Relaxed structures: P63/mmc Tc(10-10) on Fm-3m TiN(100)

3 cells of Tc(10-10) on 4 of TiN(100), with [0001] along [001]; the film is strained by +3.2% and −3.3% in the plane and +0.1% along its normal. The learned potential PET-MAD placed the film on the substrate, for up to three pairs of terminations. DFT then relaxed up to 6 Å on each side of the interface, with the rest of the substrate held and the rest of the film rigid, and the same atoms of each slab alone.

The interface (N24Tc30Ti24), relaxed in r2SCAN+rVV10:
78
Lattice="2.9929 2.9929 0 -5.9858 5.9858 0 0 0 36" pbc="T T F"
N -2.991 2.992 6.575
N 0.001 2.993 6.575
N -5.984 5.985 6.575
N -2.991 5.985 6.575
Ti -1.496 4.487 6.757
Ti 1.497 4.487 6.757
Ti -4.489 7.48 6.757
Ti -1.496 7.48 6.757
N -1.497 4.488 8.738
N 1.496 4.488 8.738
N -4.49 7.481 8.738
N -1.497 7.481 8.738
Ti -0.002 2.991 8.758
Ti 2.991 2.991 8.758
Ti -2.995 5.984 8.758
Ti -0.002 5.984 8.758
Ti 1.494 1.496 10.838
Ti -1.499 4.489 10.838
Ti 1.494 4.489 10.838
Ti -1.499 7.482 10.838
N -0.001 2.992 10.868
N 2.992 2.992 10.868
N -2.993 5.984 10.868
N 0 5.985 10.868
N -1.498 4.489 12.939
N 1.495 1.496 12.97
Ti -0.013 3.003 12.981
Ti 2.991 2.992 12.982
N 1.499 4.485 12.965
Ti -2.984 5.974 12.981
Ti -0.002 5.985 12.982
N -1.503 7.486 12.966
Ti 1.494 1.496 15.105
N -0.006 2.997 15.131
N 2.991 2.992 15.102
Ti -1.498 4.489 15.06
Ti 1.508 4.475 15.101
N -2.991 5.981 15.131
N -0.002 5.985 15.093
Ti -1.512 7.495 15.101
N -1.498 4.489 17.124
N 1.494 1.496 17.24
Ti 2.991 2.993 17.167
N 1.513 4.471 17.191
Ti -0.002 5.985 17.164
N -1.517 7.5 17.191
Ti -0.035 3.025 17.288
Ti -2.962 5.952 17.288
Tc 1.805 4.179 19.263
Tc -1.81 7.794 19.264
Tc 1.494 1.496 19.408
Tc -0.003 5.986 19.666
Tc -0.499 3.489 20.208
Tc -2.5 5.49 20.208
Tc 2.989 2.994 21.421
Tc 1.027 4.956 21.796
Tc -1.034 7.017 21.796
Tc 0.561 2.429 22.369
Tc -3.561 6.551 22.368
Tc -1.5 4.49 22.491
Tc 2.005 3.978 24.064
Tc -0.003 5.987 24.093
Tc -2.012 7.995 24.064
Tc 1.493 1.496 24.782
Tc -0.502 3.491 24.782
Tc -2.497 5.487 24.782
Tc 2.989 2.995 26.414
Tc 0.994 4.99 26.414
Tc -1.002 6.986 26.414
Tc 0.495 2.497 27.197
Tc -1.5 4.492 27.197
Tc -3.495 6.487 27.197
Tc -0.996 0.999 28.767
Tc -2.991 2.994 28.767
Tc -4.986 4.989 28.767
Tc 1.498 1.503 29.423
Tc -0.497 3.499 29.423
Tc -2.492 5.494 29.423

The strained slab of P63/mmc Tc(10-10) alone (Tc30), relaxed in r2SCAN+rVV10:
30
Lattice="2.9929 2.9929 0 -5.9858 5.9858 0 0 0 23.04" pbc="T T F"
Tc 1.987 3.99 6.576
Tc -0.008 5.985 6.576
Tc -2.003 7.98 6.576
Tc 1.489 1.495 7.221
Tc -0.506 3.491 7.221
Tc -2.502 5.486 7.221
Tc 2.985 2.992 8.799
Tc 0.989 4.987 8.799
Tc -1.006 6.983 8.799
Tc 0.491 2.493 9.528
Tc -1.504 4.489 9.528
Tc -3.5 6.484 9.528
Tc 1.987 3.99 11.188
Tc -0.008 5.985 11.188
Tc -2.004 7.981 11.188
Tc 1.489 1.495 11.888
Tc -0.507 3.49 11.888
Tc -2.502 5.485 11.888
Tc 2.984 2.994 13.521
Tc 0.989 4.989 13.521
Tc -1.006 6.984 13.521
Tc 0.491 2.495 14.303
Tc -1.504 4.491 14.303
Tc -3.5 6.486 14.303
Tc 1.993 3.99 15.873
Tc -0.003 5.986 15.873
Tc -1.998 7.981 15.873
Tc 1.493 1.502 16.529
Tc -0.502 3.497 16.529
Tc -2.497 5.492 16.529
